Relaxed crystal structures

CsSmW2O8 (C2/c), relaxed in r2SCAN+rVV10:
{"group": "C2/c", "cell": {"a": 10.722, "b": 10.681, "c": 7.608, "beta": 130.13}, "sites": [["Cs", "4e", 0, 0.1966, 0.25], ["Sm", "4e", 0, 0.7723, 0.25], ["W", "8f", 0.1922, 0.4964, 0.7278], ["O", "8f", 0.025, 0.3942, 0.9735], ["O", "8f", 0.1321, 0.0747, 0.6984], ["O", "8f", 0.185, 0.4337, 0.4332], ["O", "8f", 0.2316, 0.1582, 0.1367]]}

TlSmW2O8 (C2/c), relaxed in r2SCAN+rVV10:
{"group": "C2/c", "cell": {"a": 10.686, "b": 10.569, "c": 7.545, "beta": 130.45}, "sites": [["Tl", "4e", 0, 0.2057, 0.25], ["Sm", "4e", 0, 0.7724, 0.25], ["W", "8f", 0.1951, 0.4984, 0.7334], ["O", "8f", 0.0262, 0.3938, 0.976], ["O", "8f", 0.127, 0.076, 0.6875], ["O", "8f", 0.1891, 0.4284, 0.4419], ["O", "8f", 0.2328, 0.1585, 0.1336]]}

NaSmW2O8 (I-4), relaxed in r2SCAN+rVV10:
{"group": "I-4", "cell": {"a": 5.232, "c": 11.261}, "sites": [["Na", "2b", 0, 0, 0.5], ["Sm", "2d", 0, 0.5, 0.75], ["W", "2a", 0, 0, 0], ["W", "2c", 0, 0.5, 0.25], ["O", "8g", 0.2393, 0.1514, 0.0889], ["O", "8g", 0.8395, 0.7409, 0.3344]]}

SmHgW2O8 (P-1), relaxed in r2SCAN+rVV10:
{"group": "P-1", "cell": {"a": 5.149, "b": 7.779, "c": 9.822, "alpha": 104.41, "beta": 82.13, "gamma": 94.22}, "sites": [["Hg", "2i", 0.1161, 0.3543, 0.4683], ["Sm", "2i", -0.004, 0.2544, 0.012], ["W", "2i", 0.4458, 0.0257, 0.2082], ["W", "2i", 0.4568, 0.6, 0.2072], ["O", "2i", 0.2342, 0.032, 0.0739], ["O", "2i", 0.738, 0.5132, 0.0762], ["O", "2i", 0.6755, 0.2034, 0.1982], ["O", "2i", 0.6848, 0.8515, 0.1852], ["O", "2i", 0.2233, 0.7607, 0.1875], ["O", "2i", 0.2352, 0.4113, 0.1942], ["O", "2i", 0.2738, 0.0928, 0.3801], ["O", "2i", 0.5256, 0.6402, 0.3806]]}

SmHgMo2O8 (P-1), relaxed in r2SCAN+rVV10:
{"group": "P-1", "cell": {"a": 5.101, "b": 7.85, "c": 9.808, "alpha": 104.64, "beta": 82.87, "gamma": 92.74}, "sites": [["Hg", "2i", 0.115, 0.3527, 0.4661], ["Sm", "2i", -0.0028, 0.254, 0.0097], ["Mo", "2i", 0.4618, 0.0365, 0.2067], ["Mo", "2i", 0.4467, 0.5915, 0.2064], ["O", "2i", 0.2389, 0.0275, 0.0721], ["O", "2i", 0.736, 0.5181, 0.0754], ["O", "2i", 0.6802, 0.2138, 0.2005], ["O", "2i", 0.689, 0.862, 0.1864], ["O", "2i", 0.2226, 0.7521, 0.1864], ["O", "2i", 0.236, 0.404, 0.1961], ["O", "2i", 0.2821, 0.0943, 0.3766], ["O", "2i", 0.5243, 0.6419, 0.3779]]}

SmHgW2O8 (P-1), relaxed in r2SCAN+rVV10:
{"group": "P-1", "cell": {"a": 5.296, "b": 7.986, "c": 10.65, "alpha": 110.62, "beta": 91.45, "gamma": 86.05}, "sites": [["Hg", "2i", 0.7977, 0.4779, 0.5503], ["Sm", "2i", -0.0058, 0.2395, -0.0218], ["W", "2i", 0.5338, 0.115, 0.1704], ["W", "2i", 0.5403, 0.5328, 0.1894], ["O", "2i", 0.2735, 0.0022, 0.0497], ["O", "2i", 0.8312, 0.5517, 0.111], ["O", "2i", 0.7714, 0.2838, 0.1818], ["O", "2i", 0.7347, 0.9398, 0.1899], ["O", "2i", 0.3368, 0.6934, 0.1527], ["O", "2i", 0.3428, 0.3426, 0.1128], ["O", "2i", 0.384, 0.2066, 0.3243], ["O", "2i", 0.5305, 0.6, 0.369]]}

Sm2Hg2W3O12(SO4) (P1), relaxed in r2SCAN+rVV10:
{"group": "P1", "cell": {"a": 5.041, "b": 7.852, "c": 9.556, "alpha": 104.62, "beta": 82.55, "gamma": 92.33}, "sites": [["Hg", "1a", 0.116, 0.354, 0.466], ["Hg", "1a", 0.8914, 0.652, 0.5276], ["Sm", "1a", 1.0011, 0.2628, 0.0204], ["Sm", "1a", 0.0114, 0.7561, 0.9981], ["W", "1a", 0.4932, 0.0472, 0.2169], ["S", "1a", 0.4482, 0.5919, 0.2085], ["W", "1a", 0.5478, 0.9786, 0.7978], ["W", "1a", 0.5391, 0.4087, 0.7938], ["O", "1a", 0.26, 0.0371, 0.078], ["O", "1a", 0.6933, 0.5401, 0.0985], ["O", "1a", 0.6797, 0.2423, 0.2159], ["O", "1a", 0.761, 0.9039, 0.2102], ["O", "1a", 0.3122, 0.74, 0.1711], ["O", "1a", 0.257, 0.4415, 0.1892], ["O", "1a", 0.2937, 0.0949, 0.3892], ["O", "1a", 0.5123, 0.6436, 0.3563], ["O", "1a", 0.7698, 0.9787, 0.9378], ["O", "1a", 0.2288, 0.4832, 0.9125], ["O", "1a", 0.3239, 0.8013, 0.8027], ["O", "1a", 0.305, 0.1497, 0.8094], ["O", "1a", 0.7657, 0.2482, 0.8264], ["O", "1a", 0.7522, 0.597, 0.8176], ["O", "1a", 0.7303, 0.913, 0.6222], ["O", "1a", 0.4979, 0.3643, 0.6105]]}

Sm2Hg2W3O12(SO4) (P1), relaxed in r2SCAN+rVV10:
{"group": "P1", "cell": {"a": 5.041, "b": 7.863, "c": 9.806, "alpha": 106.06, "beta": 82.53, "gamma": 92.54}, "sites": [["Hg", "1a", 0.13, 0.345, 0.458], ["Hg", "1a", 0.8681, 0.6318, 0.5213], ["Sm", "1a", -0.0029, 0.2674, 0.018], ["Sm", "1a", 0.0049, 0.7554, 0.9947], ["S", "1a", 0.4771, 0.0522, 0.205], ["W", "1a", 0.4236, 0.6055, 0.2104], ["W", "1a", 0.5725, 0.9777, 0.7952], ["W", "1a", 0.5545, 0.4063, 0.7982], ["O", "1a", 0.2844, 0.036, 0.0974], ["O", "1a", 0.724, 0.5294, 0.0761], ["O", "1a", 0.6779, 0.1913, 0.1949], ["O", "1a", 0.6234, 0.8801, 0.1722], ["O", "1a", 0.1522, 0.7392, 0.2024], ["O", "1a", 0.2456, 0.4021, 0.2003], ["O", "1a", 0.3342, 0.0885, 0.3507], ["O", "1a", 0.5074, 0.6636, 0.3842], ["O", "1a", 0.8136, 0.9788, 0.9191], ["O", "1a", 0.2651, 0.4956, 0.9326], ["O", "1a", 0.3454, 0.8071, 0.8162], ["O", "1a", 0.3292, 0.1571, 0.8297], ["O", "1a", 0.7971, 0.2435, 0.8098], ["O", "1a", 0.775, 0.5909, 0.8057], ["O", "1a", 0.7275, 0.9031, 0.6174], ["O", "1a", 0.4687, 0.3563, 0.6257]]}

Sm2Hg2W3O12(SeO4) (P1), relaxed in r2SCAN+rVV10:
{"group": "P1", "cell": {"a": 5.08, "b": 7.868, "c": 9.796, "alpha": 105.2, "beta": 82.78, "gamma": 92.68}, "sites": [["Hg", "1a", 0.123, 0.35, 0.463], ["Hg", "1a", 0.8734, 0.6382, 0.5265], ["Sm", "1a", 1.0013, 0.2616, 0.0164], ["Sm", "1a", 0.0067, 0.7483, 0.9923], ["Se", "1a", 0.4742, 0.0495, 0.2118], ["W", "1a", 0.434, 0.5967, 0.2099], ["W", "1a", 0.5661, 0.9752, 0.7969], ["W", "1a", 0.5531, 0.4032, 0.7971], ["O", "1a", 0.2718, 0.0302, 0.086], ["O", "1a", 0.7301, 0.5225, 0.0769], ["O", "1a", 0.6974, 0.2053, 0.2062], ["O", "1a", 0.6455, 0.8642, 0.1796], ["O", "1a", 0.1719, 0.7338, 0.1968], ["O", "1a", 0.2501, 0.3952, 0.1988], ["O", "1a", 0.304, 0.0873, 0.3703], ["O", "1a", 0.5122, 0.652, 0.3843], ["O", "1a", 0.8003, 0.9758, 0.9248], ["O", "1a", 0.2655, 0.489, 0.9293], ["O", "1a", 0.3405, 0.8024, 0.8133], ["O", "1a", 0.3254, 0.1519, 0.8249], ["O", "1a", 0.7907, 0.2409, 0.8124], ["O", "1a", 0.7716, 0.5886, 0.8063], ["O", "1a", 0.7261, 0.9047, 0.6213], ["O", "1a", 0.4723, 0.3566, 0.6243]]}

SmHgW2O8 (P-1), relaxed in r2SCAN+rVV10:
{"group": "P-1", "cell": {"a": 5.156, "b": 5.616, "c": 13.214, "alpha": 78.48, "beta": 82.04, "gamma": 90.06}, "sites": [["Hg", "2i", 0.0619, 0.4365, 0.4134], ["Sm", "2i", 0.2518, 0.7402, -0.0003], ["W", "2i", 0.105, 0.0827, 0.2035], ["W", "2i", 0.6105, 0.7207, 0.2046], ["O", "2i", -0.0853, 0.8815, 0.1042], ["O", "2i", 0.4116, 0.0202, 0.1058], ["O", "2i", 0.051, 0.3504, 0.1057], ["O", "2i", 0.5561, 0.5523, 0.1034], ["O", "2i", 0.2693, 0.7573, 0.2694], ["O", "2i", 0.7732, 0.977, 0.2697], ["O", "2i", 0.2144, 0.2228, 0.2978], ["O", "2i", 0.7214, 0.4924, 0.2952]]}

SmHgW2O8 (P21/c), relaxed in r2SCAN+rVV10:
{"group": "P2_1/c", "cell": {"a": 5.15, "b": 18.855, "c": 7.778, "beta": 94.24}, "sites": [["Hg", "4e", 0.1085, 0.9842, 0.8637], ["Sm", "4e", 0.8862, 0.756, 0.9003], ["W", "4e", 0.3804, 0.8544, 0.6131], ["W", "4e", 0.3913, 0.8535, 0.1878], ["O", "4e", 0.1409, 0.7866, 0.6607], ["O", "4e", 0.645, 0.7885, 0.1409], ["O", "4e", 0.6089, 0.8493, 0.7933], ["O", "4e", 0.6144, 0.843, 0.4461], ["O", "4e", 0.1537, 0.8435, 0.3549], ["O", "4e", 0.1674, 0.8471, 0.0025], ["O", "4e", 0.2463, 0.9404, 0.6286], ["O", "4e", 0.4983, 0.9404, 0.1757]]}

SmHgW2O8 (P-1), relaxed in r2SCAN+rVV10:
{"group": "P-1", "cell": {"a": 5.174, "b": 6.72, "c": 10.704, "alpha": 95.9, "beta": 94.59, "gamma": 68.77}, "sites": [["Hg", "2i", 0.2311, 0.3637, 0.4667], ["Sm", "2i", 0.1647, 0.2163, 0.063], ["W", "2i", 0.4576, 0.653, 0.1745], ["W", "2i", 0.809, 0.0206, 0.2781], ["O", "2i", 0.6038, 0.7602, 0.3066], ["O", "2i", 0.1978, 0.8401, 0.0743], ["O", "2i", 0.3902, 0.4185, 0.1974], ["O", "2i", 0.754, 0.5479, 0.0726], ["O", "2i", 0.6228, 0.9948, 0.1263], ["O", "2i", 0.0961, 0.7886, 0.3076], ["O", "2i", 0.9787, 0.2005, 0.2509], ["O", "2i", 0.6276, 0.1382, 0.4177]]}

Sm2Hg2W3O12(SO4) (P1), relaxed in r2SCAN+rVV10:
{"group": "P1", "cell": {"a": 5.183, "b": 6.823, "c": 10.426, "alpha": 93.18, "beta": 91.45, "gamma": 68.31}, "sites": [["Hg", "1a", 0.243, 0.349, 0.452], ["Hg", "1a", 0.8025, 0.6434, 0.5276], ["Sm", "1a", 0.1443, 0.2024, 0.0651], ["Sm", "1a", 0.8362, 0.7768, 0.9435], ["W", "1a", 0.4207, 0.6293, 0.175], ["S", "1a", 0.781, 0.0098, 0.2695], ["W", "1a", 0.5499, 0.3507, 0.8251], ["W", "1a", 0.2089, 0.9808, 0.7249], ["O", "1a", 0.5295, 0.6915, 0.3238], ["O", "1a", 0.1986, 0.8352, 0.0695], ["O", "1a", 0.3109, 0.4152, 0.1941], ["O", "1a", 0.7377, 0.5307, 0.0782], ["O", "1a", 0.6148, -0.0132, 0.151], ["O", "1a", -0.0058, 0.8043, 0.293], ["O", "1a", 0.9028, 0.1698, 0.2457], ["O", "1a", 0.6012, 0.0783, 0.3835], ["O", "1a", 0.4198, 0.2571, 0.6882], ["O", "1a", 0.798, 0.1542, 0.927], ["O", "1a", 0.6239, 0.5822, 0.8051], ["O", "1a", 0.2412, 0.4483, 0.9277], ["O", "1a", 0.388, 0.0064, 0.8762], ["O", "1a", 0.9313, 0.215, 0.6911], ["O", "1a", 0.0377, 0.8027, 0.7525], ["O", "1a", 0.4127, 0.8753, 0.5857]]}

SmHgW2O8 (P-1), relaxed in r2SCAN:
{"group": "P-1", "cell": {"a": 5.205, "b": 6.763, "c": 11.295, "alpha": 87.58, "beta": 94.56, "gamma": 69.93}, "sites": [["Hg", "2i", 0.5562, 0.3138, 0.4689], ["Sm", "2i", 0.172, 0.1983, 0.0617], ["W", "2i", 0.4796, 0.6112, 0.162], ["W", "2i", 0.8382, 0.9397, 0.2647], ["O", "2i", 0.6396, 0.6777, 0.2903], ["O", "2i", 0.2061, 0.8196, 0.0685], ["O", "2i", 0.4084, 0.3748, 0.1848], ["O", "2i", 0.7627, 0.5314, 0.0679], ["O", "2i", 0.6309, 0.9575, 0.1207], ["O", "2i", 0.1309, 0.7107, 0.2907], ["O", "2i", -0.0096, 0.1325, 0.2353], ["O", "2i", 0.6818, 0.0133, 0.4009]]}

SmWO3N (P-1), relaxed in r2SCAN:
{"group": "P-1", "cell": {"a": 5.171, "b": 5.347, "c": 6.809, "alpha": 67.96, "beta": 68.33, "gamma": 92.07}, "sites": [["Sm", "2i", 0.6218, 0.3691, 0.7558], ["W", "2i", 0.1371, 0.8885, 0.7336], ["N", "2i", 0.2895, 0.9378, 0.9107], ["O", "2i", 0.7976, 0.6454, 0.9133], ["O", "2i", 0.3787, 0.7119, 0.5776], ["O", "2i", 0.0484, 0.2162, 0.576]]}

SmHgW2O8 (P-1), relaxed in r2SCAN+rVV10:
{"group": "P-1", "cell": {"a": 5.163, "b": 6.719, "c": 11.136, "alpha": 87.28, "beta": 94.73, "gamma": 70.01}, "sites": [["Hg", "2i", 0.5534, 0.3109, 0.4721], ["Sm", "2i", 0.1722, 0.1977, 0.0627], ["W", "2i", 0.4832, 0.6086, 0.1648], ["W", "2i", 0.8439, 0.9359, 0.2685], ["O", "2i", 0.6532, 0.6707, 0.2943], ["O", "2i", 0.207, 0.8194, 0.0697], ["O", "2i", 0.4134, 0.3699, 0.1884], ["O", "2i", 0.7646, 0.5292, 0.0678], ["O", "2i", 0.6337, 0.9555, 0.1224], ["O", "2i", 0.1422, 0.7065, 0.2942], ["O", "2i", -0.0047, 0.1321, 0.2403], ["O", "2i", 0.6874, 0.0049, 0.4067]]}
